Relaxed structures from a DFT study of atomic N adsorbed on bare β-Si3N4(0001)

They can include metastable forms and reference structures, such as a clean host or a free molecule. Learned potentials proposed many of the starting structures, and made any amorphous part.

A slab (H18N61Si45, net moment 1 μB), relaxed in r2SCAN+rVV10 with the first 60 atoms held:
124
Lattice="13.1581 0 0 -6.5791 11.3953 0 0 0 24" pbc="T T F"
H 10.907 0.976 5
H 6.859 1.361 5
H 1.971 1.461 5
H 4.328 4.775 5
H 0.28 5.159 5
H 8.55 5.26 5
H -2.251 8.573 5
H 6.859 8.957 5
H 1.971 9.058 5
H 4.546 1.866 5.36
H -0.657 2.727 5.36
H 9.268 3.005 5.359
H -2.033 5.664 5.36
H 5.922 6.525 5.36
H 2.689 6.803 5.359
H 4.546 9.463 5.36
H -0.657 10.323 5.36
H -3.89 10.602 5.359
N 8.772 0 6.197
Si 10.487 0.212 6.197
Si 7.731 1.379 6.197
Si 1.52 2.207 6.197
N -0.203 2.392 6.197
N 4.609 2.426 6.197
N 8.752 2.779 6.197
N 2.193 3.798 6.197
Si 3.908 4.011 6.197
Si 1.152 5.177 6.197
Si 8.099 6.006 6.197
N -1.97 6.225 6.197
N 6.376 6.191 6.197
N 2.173 6.577 6.197
N -4.386 7.597 6.197
Si -2.672 7.809 6.197
Si 7.731 8.975 6.197
Si 1.52 9.804 6.197
N -0.203 9.989 6.197
N 4.609 10.023 6.197
N -4.406 10.375 6.197
N 4.386 0 7.649
N 10.985 1.02 7.649
N 1.97 1.372 7.649
N 6.782 1.406 7.649
Si 5.059 1.591 7.649
Si -1.152 2.42 7.649
Si 9.251 3.586 7.649
N -2.193 3.799 7.649
N 4.406 4.818 7.649
N 0.203 5.205 7.649
N 8.549 5.171 7.649
Si -1.52 5.389 7.649
Si 5.427 6.218 7.649
Si 2.672 7.384 7.649
N 4.386 7.597 7.649
N -2.173 8.617 7.649
N 1.97 8.969 7.649
N 6.782 9.003 7.649
Si 5.059 9.188 7.649
Si -1.152 10.017 7.649
Si -3.908 11.183 7.649
Si 10.496 0.186 9.071
Si 7.751 1.403 9.072
Si 1.486 2.241 9.065
N -0.233 2.368 9.103
N 4.663 2.41 9.121
N 8.733 2.827 9.118
N 2.208 3.819 9.107
Si 3.936 3.986 9.086
Si 1.165 5.205 9.076
Si 8.061 5.997 9.077
N -1.921 6.223 9.116
N 6.34 6.158 9.12
N 2.153 6.621 9.109
N 8.76 7.588 9.127
Si -2.669 7.783 9.071
Si 7.731 8.985 9.11
Si 1.495 9.79 9.082
N -0.231 9.95 9.115
N 4.638 10.011 9.107
N -4.398 10.381 9.098
N 2.189 11.385 9.12
N 10.887 1.039 10.532
N 6.823 1.312 10.545
N 2.052 1.448 10.46
N 0.229 5.079 10.542
N -2.293 8.667 10.539
Si -3.872 11.283 10.469
Si 5.103 1.585 10.647
Si -1.155 2.404 10.634
Si 9.254 3.615 10.647
N -2.19 3.795 10.608
N 4.354 4.792 10.583
N 8.604 5.248 10.557
Si -1.493 5.372 10.638
Si 2.665 7.365 10.648
N 4.382 7.591 10.593
N 2.011 9.007 10.565
N 6.821 9.04 10.585
Si 5.061 9.182 10.628
Si -1.154 9.988 10.634
N -2.187 11.381 10.627
Si 5.406 6.203 10.652
Si 7.955 1.469 11.8
Si 3.842 3.712 11.814
Si 1.395 5.106 11.781
Si 7.965 6.23 11.788
Si -2.716 7.593 11.775
Si 1.34 9.955 11.8
Si 3.877 11.393 11.796
Si 1.386 2.014 11.956
N -0.227 2.246 12.006
N 8.754 2.829 12.046
N -1.947 6.215 12.021
N 6.381 6.297 12.026
N 2.205 6.478 12
N -0.244 9.961 12.044
N 4.615 9.993 12.033
N -4.73 10.754 12.04
N 4.681 2.367 12.062
N -4.363 7.697 12.246
Si 7.571 9.017 12.151
N 8.772 0.004 12.262
N 2.178 3.637 12.276
N 1.507 0.31 12.804

A slab (H18N61Si45, net moment 1 μB), relaxed in r2SCAN+rVV10 with the first 60 atoms held:
124
Lattice="13.1581 0 0 -6.5791 11.3953 0 0 0 24" pbc="T T F"
H 10.907 0.976 5
H 6.859 1.361 5
H 1.971 1.461 5
H 4.328 4.775 5
H 0.28 5.159 5
H 8.55 5.26 5
H -2.251 8.573 5
H 6.859 8.957 5
H 1.971 9.058 5
H 4.546 1.866 5.36
H -0.657 2.727 5.36
H 9.268 3.005 5.359
H -2.033 5.664 5.36
H 5.922 6.525 5.36
H 2.689 6.803 5.359
H 4.546 9.463 5.36
H -0.657 10.323 5.36
H -3.89 10.602 5.359
N 8.772 0 6.197
Si 10.487 0.212 6.197
Si 7.731 1.379 6.197
Si 1.52 2.207 6.197
N -0.203 2.392 6.197
N 4.609 2.426 6.197
N 8.752 2.779 6.197
N 2.193 3.798 6.197
Si 3.908 4.011 6.197
Si 1.152 5.177 6.197
Si 8.099 6.006 6.197
N -1.97 6.225 6.197
N 6.376 6.191 6.197
N 2.173 6.577 6.197
N -4.386 7.597 6.197
Si -2.672 7.809 6.197
Si 7.731 8.975 6.197
Si 1.52 9.804 6.197
N -0.203 9.989 6.197
N 4.609 10.023 6.197
N -4.406 10.375 6.197
N 4.386 0 7.649
N 10.985 1.02 7.649
N 1.97 1.372 7.649
N 6.782 1.406 7.649
Si 5.059 1.591 7.649
Si -1.152 2.42 7.649
Si 9.251 3.586 7.649
N -2.193 3.799 7.649
N 4.406 4.818 7.649
N 0.203 5.205 7.649
N 8.549 5.171 7.649
Si -1.52 5.389 7.649
Si 5.427 6.218 7.649
Si 2.672 7.384 7.649
N 4.386 7.597 7.649
N -2.173 8.617 7.649
N 1.97 8.969 7.649
N 6.782 9.003 7.649
Si 5.059 9.188 7.649
Si -1.152 10.017 7.649
Si -3.908 11.183 7.649
Si 10.479 0.202 9.067
Si 7.736 1.397 9.076
Si 1.498 2.221 9.077
N -0.222 2.364 9.107
N 4.662 2.404 9.133
N 8.746 2.793 9.101
N 2.241 3.805 9.146
Si 3.975 3.997 9.106
Si 1.181 5.19 9.068
Si 8.071 5.982 9.114
N -1.925 6.213 9.116
N 6.348 6.175 9.11
N 2.163 6.611 9.107
N 8.768 7.576 9.136
Si -2.667 7.777 9.076
Si 7.742 8.975 9.076
Si 1.48 9.794 9.079
N -0.245 9.96 9.122
N 4.609 10.028 9.081
N -4.41 10.382 9.098
N 2.177 11.387 9.128
N 10.902 1.025 10.539
N 2.013 1.404 10.511
N 0.247 5.078 10.522
N -2.279 8.632 10.549
N 6.766 8.988 10.466
N 6.796 1.297 10.55
Si -1.155 2.398 10.639
Si 9.261 3.574 10.623
N -2.184 3.783 10.585
N 4.45 4.843 10.619
N 8.531 5.153 10.565
Si -1.477 5.357 10.628
Si 5.447 6.32 10.615
Si 2.649 7.384 10.636
N 4.357 7.628 10.583
N 1.991 9.008 10.553
Si 5.038 9.222 10.579
Si -1.18 9.978 10.646
Si -3.945 11.196 10.567
Si 5.067 1.557 10.661
N -2.24 11.357 10.672
Si 7.944 1.429 11.796
Si 3.866 3.755 11.813
Si 1.371 5.177 11.783
Si -2.665 7.54 11.791
Si 1.319 9.93 11.805
Si 3.865 11.376 11.796
Si 1.366 2.175 11.9
N 6.587 6.699 11.905
Si 7.396 8.309 11.9
N -0.231 2.339 12.032
N 8.8 2.756 12.022
N -1.832 6.194 12.029
N 2.198 6.534 12.014
N 4.624 9.985 12.02
N 4.652 2.381 12.058
Si 8.137 5.887 12.09
N -0.261 9.953 12.053
N -4.782 10.816 12.197
N 2.194 3.719 12.256
N -4.27 7.528 12.275
N 2.183 11.364 12.265
N -5.449 9.991 12.799
